Relaxed structures from a DFT study of the ligand transfer F* + Hhfac → hfac* + HF, which hands hfac to a top Zn atom (originally bonded to 5 F) on ZnF2(110)

They can include metastable forms and reference structures, such as a clean host or a free molecule. Learned potentials proposed many of the starting structures, and made any amorphous part.

A slab (C5F102H2O2Zn48), relaxed in r2SCAN+rVV10 with the first 40 atoms held:
159
Lattice="13.2354 0 0 6.6177 12.4841 0 0 0 27.5" pbc="T T F"
F 0.038 0 6
F 6.654 0 6
F 6.655 3.121 6
F 13.273 3.121 6
F 6.655 6.242 6
F 13.272 6.242 6
F 6.656 9.364 6
F 13.272 9.363 6
F 4.474 1.561 6.997
F 11.092 1.561 6.997
F 4.474 4.682 6.997
F 11.091 4.682 6.997
F 4.474 7.803 6.997
F 11.091 7.803 6.997
F 11.091 10.924 6.997
F 17.709 10.924 6.997
Zn 6.56 1.561 7.133
Zn 13.178 1.561 7.133
Zn 6.56 4.682 7.133
Zn 13.178 4.682 7.133
Zn 6.56 7.803 7.133
Zn 13.178 7.803 7.133
Zn 6.56 10.924 7.133
Zn 13.178 10.924 7.133
F 2.024 1.561 7.246
F 8.642 1.561 7.245
F 8.642 4.682 7.246
F 15.259 4.682 7.246
F 8.642 7.803 7.246
F 15.259 7.803 7.245
F 8.642 10.924 7.246
F 15.259 10.924 7.246
Zn 3.267 0 7.311
Zn 9.885 0 7.311
Zn 3.267 3.121 7.311
Zn 9.884 3.121 7.311
Zn 9.884 6.242 7.311
Zn 16.502 6.242 7.311
Zn 9.884 9.363 7.311
Zn 16.502 9.363 7.311
F 6.461 -0.001 8.558
F 13.08 0.003 8.558
F 6.462 3.123 8.558
F 13.081 3.123 8.559
F 6.463 6.241 8.559
F 13.081 6.24 8.558
F 6.462 9.364 8.558
F 13.079 9.36 8.557
F 3.404 0.003 9.264
F 10.029 0.005 9.261
F 3.401 3.119 9.265
F 10.024 3.139 9.271
F 3.4 6.242 9.265
F 10.021 6.234 9.277
F 10.028 9.35 9.264
F 16.638 9.361 9.264
F 1.326 1.562 10.441
F 7.937 1.559 10.437
F 14.56 4.68 10.445
F 14.561 7.802 10.441
F 7.94 10.926 10.43
F 14.559 10.923 10.43
F 7.938 4.682 10.467
F 7.938 7.803 10.45
Zn 9.928 10.926 10.545
Zn 6.621 0 10.56
Zn 3.311 1.562 10.562
Zn 9.929 1.565 10.553
Zn 6.619 3.119 10.556
Zn 13.237 3.119 10.554
Zn 3.311 4.681 10.554
Zn 9.928 4.688 10.612
Zn 6.617 6.244 10.557
Zn 13.237 6.243 10.553
Zn 9.928 7.794 10.582
Zn 16.546 7.801 10.56
Zn 6.62 9.364 10.559
Zn 13.235 9.366 10.552
Zn 16.546 10.92 10.552
Zn 6.619 12.483 10.556
F 5.294 1.557 10.67
F 11.922 1.562 10.681
F 5.294 4.679 10.667
F 11.925 4.681 10.7
F 5.293 7.806 10.667
F 11.923 7.8 10.685
F 11.916 10.928 10.672
F 18.532 10.924 10.673
F 9.832 9.389 11.837
F 16.444 12.471 11.837
F 3.22 0.005 11.858
F 3.223 3.126 11.862
F 9.831 3.095 11.858
F 16.46 6.236 11.859
F 9.835 6.258 11.89
F 16.456 9.357 11.859
F 13.411 9.382 12.548
F 6.72 3.103 12.558
F 13.438 3.108 12.564
F 13.446 6.249 12.561
F 6.711 6.25 12.557
F 6.749 9.373 12.56
F 6.791 12.474 12.554
F 13.385 12.483 12.564
F 11.239 4.669 13.74
Zn 3.357 0.012 13.809
F 11.245 1.517 13.797
Zn 3.354 3.127 13.81
Zn 10.001 3.086 13.828
Zn 3.351 6.235 13.807
F 11.247 7.851 13.774
Zn 16.595 9.35 13.811
Zn 9.987 9.386 13.792
Zn 16.597 12.462 13.787
F 4.597 1.566 13.914
F 4.586 4.681 13.928
Zn 13.278 4.681 13.931
Zn 9.981 6.273 13.883
F 4.595 7.793 13.918
Zn 13.295 7.815 13.945
F 11.23 10.939 13.899
F 17.843 10.913 13.892
Zn 6.692 1.561 13.996
Zn 13.299 1.552 13.969
Zn 6.685 4.68 13.958
F 8.744 4.655 13.979
Zn 6.689 7.805 13.992
F 8.751 7.866 14.039
Zn 6.689 10.918 13.986
Zn 13.308 10.93 13.99
F 8.772 1.519 14.096
F 2.14 1.583 14.14
F 15.354 4.683 14.148
F 15.373 7.78 14.13
F 8.774 10.942 14.122
F 15.392 10.906 14.121
F 0.02 0.001 15.12
F 6.602 0.002 15.135
F 6.635 3.131 15.127
F 13.104 3.131 15.123
F 6.652 6.231 15.122
F 13.085 6.243 15.113
F 6.586 9.364 15.132
F 13.268 9.355 15.114
H 9.698 4.472 15.934
O 10.08 6.059 15.973
O 10.021 3.535 16.113
F 11.339 1.338 16.643
F 11.11 8.401 16.598
C 11.018 6.043 16.802
C 11.051 3.656 16.935
C 11.568 4.851 17.331
C 11.462 7.393 17.391
C 11.505 2.328 17.516
F 12.767 7.445 17.63
F 12.772 2.372 17.909
H 12.394 4.883 18.025
F 10.741 2.061 18.592
F 10.817 7.54 18.565

A slab (C5F102H2O2Zn48), relaxed in r2SCAN+rVV10 with the first 40 atoms held:
159
Lattice="13.2354 0 0 6.6177 12.4841 0 0 0 27.5" pbc="T T F"
F 0.038 0 6
F 6.654 0 6
F 6.655 3.121 6
F 13.273 3.121 6
F 6.655 6.242 6
F 13.272 6.242 6
F 6.656 9.364 6
F 13.272 9.363 6
F 4.474 1.561 6.997
F 11.092 1.561 6.997
F 4.474 4.682 6.997
F 11.091 4.682 6.997
F 4.474 7.803 6.997
F 11.091 7.803 6.997
F 11.091 10.924 6.997
F 17.709 10.924 6.997
Zn 6.56 1.561 7.133
Zn 13.178 1.561 7.133
Zn 6.56 4.682 7.133
Zn 13.178 4.682 7.133
Zn 6.56 7.803 7.133
Zn 13.178 7.803 7.133
Zn 6.56 10.924 7.133
Zn 13.178 10.924 7.133
F 2.024 1.561 7.246
F 8.642 1.561 7.245
F 8.642 4.682 7.246
F 15.259 4.682 7.246
F 8.642 7.803 7.246
F 15.259 7.803 7.245
F 8.642 10.924 7.246
F 15.259 10.924 7.246
Zn 3.267 0 7.311
Zn 9.885 0 7.311
Zn 3.267 3.121 7.311
Zn 9.884 3.121 7.311
Zn 9.884 6.242 7.311
Zn 16.502 6.242 7.311
Zn 9.884 9.363 7.311
Zn 16.502 9.363 7.311
F 6.472 0.003 8.559
F 13.088 0 8.559
F 6.473 3.124 8.561
F 13.088 3.121 8.559
F 6.473 6.24 8.56
F 13.088 6.242 8.56
F 6.473 9.36 8.558
F 13.09 9.363 8.56
F 3.385 0.005 9.265
F 9.997 0.003 9.262
F 3.381 3.119 9.267
F 9.989 3.137 9.27
F 3.382 6.242 9.266
F 9.986 6.235 9.277
F 9.995 9.351 9.264
F 16.619 9.359 9.265
F 1.316 1.562 10.469
F 7.924 1.563 10.485
F 7.921 4.682 10.521
F 14.55 4.68 10.47
F 7.924 7.797 10.497
F 14.552 7.8 10.467
F 7.93 10.93 10.462
Zn 9.92 10.929 10.545
F 14.551 10.921 10.464
Zn 13.224 0.001 10.566
Zn 3.298 1.563 10.565
F 5.281 1.555 10.647
Zn 9.917 1.562 10.555
Zn 6.598 3.118 10.56
Zn 13.219 3.119 10.561
Zn 3.295 4.681 10.556
F 5.279 4.679 10.64
Zn 9.917 4.688 10.608
Zn 6.596 6.243 10.557
Zn 13.22 6.243 10.561
F 5.282 7.809 10.645
Zn 9.918 7.797 10.584
Zn 16.534 7.799 10.563
Zn 6.608 9.367 10.557
Zn 13.225 9.363 10.565
F 11.906 10.924 10.646
Zn 16.537 10.916 10.553
F 18.522 10.925 10.644
Zn 13.224 12.481 10.56
F 11.909 1.556 10.65
F 11.911 4.681 10.662
F 11.91 7.807 10.656
F 9.854 9.394 11.837
F 16.476 12.466 11.839
F 3.233 0.008 11.864
F 3.247 3.128 11.87
F 9.88 3.095 11.855
F 16.481 6.235 11.867
F 9.892 6.256 11.886
F 16.47 9.354 11.865
F 0.103 0.001 12.573
F 6.616 3.106 12.573
F 13.358 3.107 12.565
F 6.603 6.248 12.568
F 13.365 6.247 12.562
F 6.682 9.389 12.558
F 13.356 9.37 12.568
F 13.309 12.469 12.563
Zn 3.33 0.013 13.817
Zn 3.326 3.128 13.821
Zn 9.935 3.087 13.829
Zn 3.322 6.235 13.818
Zn 16.566 9.348 13.819
Zn 9.945 9.387 13.795
Zn 16.568 12.459 13.792
F 8.704 1.517 13.946
F 11.184 1.521 13.938
F 8.698 4.667 13.858
F 11.196 4.654 13.871
Zn 9.962 6.271 13.881
F 8.698 7.851 13.902
F 11.2 7.862 13.879
F 11.187 10.946 13.93
F 17.806 10.902 13.931
F 4.572 1.584 13.985
Zn 6.649 1.556 13.985
Zn 13.257 1.558 14.006
F 4.583 4.684 14.03
Zn 6.661 4.682 13.952
Zn 13.255 4.679 13.963
F 4.573 7.777 13.98
Zn 6.651 7.811 13.958
Zn 13.256 7.807 13.999
Zn 6.65 10.924 14.004
Zn 13.267 10.923 13.998
F 2.113 1.567 14.102
F 15.348 4.68 14.093
F 15.348 7.796 14.104
F 8.73 10.939 14.109
F 15.352 10.912 14.104
F 6.577 0.007 15.136
F 13.185 3.132 15.133
F 6.779 6.243 15.141
F 13.172 6.232 15.123
F 6.572 9.349 15.131
F 13.218 9.367 15.143
F 19.829 12.481 15.147
F 6.746 3.133 15.152
H 10.328 4.465 15.945
O 9.938 6.092 15.973
O 9.989 3.54 16.134
F 8.895 8.443 16.616
F 8.59 1.368 16.684
C 8.998 6.076 16.798
C 8.952 3.685 16.945
C 8.435 4.886 17.32
C 8.553 7.423 17.399
C 8.482 2.371 17.55
F 7.25 7.466 17.645
F 7.23 2.455 17.981
H 7.603 4.925 18.004
F 9.274 2.093 18.603
F 9.205 7.561 18.571

A slab (C5F102H2O2Zn48), relaxed in r2SCAN+rVV10 with the first 40 atoms held:
159
Lattice="13.2354 0 0 6.6177 12.4841 0 0 0 27.5" pbc="T T F"
F 0.038 0 6
F 6.654 0 6
F 6.655 3.121 6
F 13.273 3.121 6
F 6.655 6.242 6
F 13.272 6.242 6
F 6.656 9.364 6
F 13.272 9.363 6
F 4.474 1.561 6.997
F 11.092 1.561 6.997
F 4.474 4.682 6.997
F 11.091 4.682 6.997
F 4.474 7.803 6.997
F 11.091 7.803 6.997
F 11.091 10.924 6.997
F 17.709 10.924 6.997
Zn 6.56 1.561 7.133
Zn 13.178 1.561 7.133
Zn 6.56 4.682 7.133
Zn 13.178 4.682 7.133
Zn 6.56 7.803 7.133
Zn 13.178 7.803 7.133
Zn 6.56 10.924 7.133
Zn 13.178 10.924 7.133
F 2.024 1.561 7.246
F 8.642 1.561 7.245
F 8.642 4.682 7.246
F 15.259 4.682 7.246
F 8.642 7.803 7.246
F 15.259 7.803 7.245
F 8.642 10.924 7.246
F 15.259 10.924 7.246
Zn 3.267 0 7.311
Zn 9.885 0 7.311
Zn 3.267 3.121 7.311
Zn 9.884 3.121 7.311
Zn 9.884 6.242 7.311
Zn 16.502 6.242 7.311
Zn 9.884 9.363 7.311
Zn 16.502 9.363 7.311
F 6.462 0.001 8.559
F 6.467 3.124 8.559
F 13.086 3.119 8.56
F 6.463 6.247 8.553
F 13.083 6.243 8.561
F 6.464 9.359 8.554
F 13.083 9.364 8.559
F 19.698 12.481 8.558
F 3.399 0.002 9.262
F 10.021 0.006 9.263
F 3.396 3.118 9.265
F 10.011 3.143 9.272
F 3.41 6.246 9.265
F 9.993 6.238 9.284
F 10.005 9.339 9.265
F 16.645 9.364 9.264
F 1.323 1.557 10.445
F 7.934 1.554 10.448
F 14.561 4.684 10.443
F 14.562 7.805 10.44
F 7.93 10.926 10.448
F 14.558 10.925 10.441
F 7.935 4.68 10.476
Zn 6.609 6.234 10.531
F 7.925 7.806 10.496
Zn 6.613 9.372 10.543
Zn 9.927 10.922 10.53
Zn 13.231 0.006 10.557
Zn 3.307 1.561 10.563
Zn 9.926 1.57 10.552
Zn 6.617 3.114 10.559
Zn 13.234 3.124 10.562
Zn 3.305 4.681 10.556
Zn 9.927 4.693 10.629
Zn 13.231 6.244 10.563
Zn 9.925 7.782 10.606
Zn 16.543 7.804 10.558
Zn 13.234 9.363 10.56
Zn 16.541 10.927 10.55
Zn 13.232 12.482 10.563
F 5.29 1.555 10.666
F 11.916 1.561 10.67
F 5.29 4.672 10.651
F 11.919 4.681 10.676
F 5.297 7.813 10.679
F 11.917 7.807 10.675
F 11.915 10.924 10.666
F 18.53 10.926 10.669
F 9.833 9.397 11.828
F 16.469 12.476 11.849
F 3.227 3.123 11.859
F 9.831 3.091 11.862
F 9.871 6.249 11.924
F 16.472 6.243 11.857
F 16.46 9.367 11.854
F 9.835 12.48 11.852
F 6.68 6.213 12.53
F 0.139 0 12.567
F 6.708 3.095 12.564
F 13.413 3.104 12.557
F 13.413 6.252 12.555
F 6.701 9.41 12.576
F 13.406 9.376 12.56
F 13.366 12.48 12.568
Zn 3.354 0.004 13.801
Zn 3.338 3.122 13.811
Zn 9.967 3.116 13.836
F 11.241 4.632 13.772
Zn 3.347 6.24 13.807
Zn 6.664 7.79 13.834
F 11.23 7.872 13.824
Zn 9.968 9.374 13.778
Zn 16.56 9.362 13.804
Zn 16.596 12.479 13.799
F 11.221 1.532 13.894
F 4.591 1.573 13.918
F 4.592 4.683 13.925
F 4.599 7.817 13.892
F 8.701 7.857 13.914
F 11.205 10.939 13.901
F 17.839 10.897 13.941
Zn 6.677 1.563 14.007
Zn 13.288 1.556 13.993
Zn 6.674 4.665 13.958
F 8.713 4.669 13.979
Zn 13.277 4.676 13.978
Zn 10.017 6.254 13.951
Zn 13.281 7.807 13.987
Zn 6.673 10.936 13.982
Zn 13.289 10.93 13.988
F 2.139 1.548 14.118
F 8.75 1.538 14.093
F 15.374 4.68 14.116
F 15.384 7.795 14.132
F 8.744 10.923 14.126
F 15.38 10.933 14.112
F 6.583 0.001 15.138
F 6.623 3.137 15.149
F 13.234 3.112 15.126
F 13.206 6.24 15.112
F 6.567 6.278 15.084
F 13.241 9.371 15.127
F 19.838 12.467 15.143
F 6.631 9.316 15.167
O 10.087 6.245 15.948
F 9.997 3.284 16.148
H 7.355 8.572 16.328
O 8.059 7.971 16.723
C 9.574 5.54 16.83
C 10.305 4.209 17.131
F 11.61 4.372 17.123
F 5.449 7.849 17.247
C 7.62 6.91 17.313
C 8.386 5.794 17.54
F 5.603 5.768 17.836
C 6.203 6.954 17.892
H 7.987 5.02 18.179
F 9.934 3.655 18.283
F 6.269 7.327 19.182

A slab (C5F101HO2Zn48), relaxed in r2SCAN+rVV10 with the first 40 atoms held:
157
Lattice="13.2354 0 0 6.6177 12.4841 0 0 0 27.5" pbc="T T F"
F 0.038 0 6
F 6.654 0 6
F 6.655 3.121 6
F 13.273 3.121 6
F 6.655 6.242 6
F 13.272 6.242 6
F 6.656 9.364 6
F 13.272 9.363 6
F 4.474 1.561 6.997
F 11.092 1.561 6.997
F 4.474 4.682 6.997
F 11.091 4.682 6.997
F 4.474 7.803 6.997
F 11.091 7.803 6.997
F 11.091 10.924 6.997
F 17.709 10.924 6.997
Zn 6.56 1.561 7.133
Zn 13.178 1.561 7.133
Zn 6.56 4.682 7.133
Zn 13.178 4.682 7.133
Zn 6.56 7.803 7.133
Zn 13.178 7.803 7.133
Zn 6.56 10.924 7.133
Zn 13.178 10.924 7.133
F 2.024 1.561 7.246
F 8.642 1.561 7.245
F 8.642 4.682 7.246
F 15.259 4.682 7.246
F 8.642 7.803 7.246
F 15.259 7.803 7.245
F 8.642 10.924 7.246
F 15.259 10.924 7.246
Zn 3.267 0 7.311
Zn 9.885 0 7.311
Zn 3.267 3.121 7.311
Zn 9.884 3.121 7.311
Zn 9.884 6.242 7.311
Zn 16.502 6.242 7.311
Zn 9.884 9.363 7.311
Zn 16.502 9.363 7.311
F 13.087 6.264 8.544
F 13.082 12.462 8.541
F 6.469 3.123 8.553
F 13.085 3.12 8.552
F 6.471 6.247 8.559
F 6.469 9.363 8.558
F 13.091 9.365 8.561
F 19.703 12.479 8.553
F 3.384 3.119 9.262
F 9.994 3.145 9.262
F 3.343 6.25 9.271
F 10.009 6.277 9.289
F 10.028 9.341 9.289
F 16.565 9.366 9.271
F 10.024 12.45 9.267
F 16.582 12.473 9.268
F 1.313 1.549 10.446
F 7.93 1.577 10.405
F 14.556 4.657 10.406
Zn 6.604 0.034 10.5
Zn 3.298 1.56 10.545
Zn 9.916 1.564 10.545
F 7.921 4.698 10.486
Zn 13.218 6.206 10.502
F 7.925 7.81 10.522
F 14.525 7.826 10.549
Zn 13.206 9.365 10.547
F 7.926 10.915 10.482
F 14.525 10.904 10.547
F 11.899 1.549 10.629
F 5.285 1.577 10.605
Zn 6.606 3.138 10.562
Zn 13.223 3.103 10.565
Zn 3.295 4.679 10.57
F 5.271 4.686 10.625
Zn 9.913 4.7 10.597
F 11.911 4.658 10.619
Zn 6.596 6.252 10.563
F 5.265 7.808 10.61
Zn 16.526 7.802 10.563
Zn 6.597 9.364 10.56
Zn 9.92 10.906 10.597
Zn 16.528 10.925 10.57
F 18.503 10.929 10.617
Zn 19.84 12.477 10.552
Zn 9.918 7.8 10.682
F 11.946 7.81 10.736
F 11.943 10.922 10.732
F 3.269 0.031 11.838
F 9.843 3.086 11.834
F 3.227 3.123 11.863
F 9.918 6.208 11.911
F 16.449 6.251 11.876
F 9.904 9.398 11.901
F 16.47 9.36 11.871
F 16.436 12.477 11.87
F 0.046 0.007 12.546
F 6.775 0.159 12.486
F 13.439 6.076 12.473
F 6.669 3.117 12.563
F 13.363 3.084 12.568
F 6.562 6.246 12.559
F 6.544 9.384 12.557
F 13.371 9.387 12.759
Zn 13.251 7.619 13.693
F 8.67 7.802 13.726
F 11.307 7.826 13.685
Zn 13.258 11.111 13.723
Zn 9.931 0.003 13.827
Zn 3.335 3.119 13.822
Zn 9.944 3.123 13.801
Zn 16.537 6.238 13.832
Zn 16.569 9.359 13.816
F 11.275 10.968 13.836
Zn 9.95 12.481 13.81
F 4.577 1.553 13.944
F 11.175 1.556 13.908
F 8.688 4.621 13.885
F 11.224 4.626 13.852
F 4.557 4.691 13.948
Zn 9.942 9.344 13.938
F 8.705 10.983 13.862
Zn 13.263 1.535 13.992
Zn 6.648 1.632 14.039
Zn 13.248 4.607 14.04
Zn 6.656 4.708 13.988
Zn 9.963 6.253 13.962
F 4.519 7.788 14.043
Zn 6.665 7.81 13.969
Zn 6.657 10.925 13.971
F 17.75 10.926 13.996
F 8.721 1.548 14.13
F 2.117 1.565 14.089
F 15.341 4.679 14.126
F 15.265 7.843 14.072
F 15.269 10.886 14.092
F 13.232 6.279 15.049
F 6.688 6.265 15.141
F 6.676 9.37 15.123
F 13.236 12.455 15.074
F 19.774 12.464 15.12
F 13.221 3.068 15.171
F 6.531 3.168 15.161
O 9.972 6.398 15.889
O 10.082 9.305 15.864
F 8.779 11.447 16.675
F 8.585 4.347 16.768
C 9.141 6.659 16.791
C 9.235 9.116 16.778
C 8.733 7.911 17.253
C 8.812 10.402 17.517
C 8.608 5.428 17.556
H 8.005 7.944 18.05
F 7.381 5.613 18.051
F 7.616 10.304 18.101
F 9.718 10.684 18.47
F 9.431 5.161 18.588
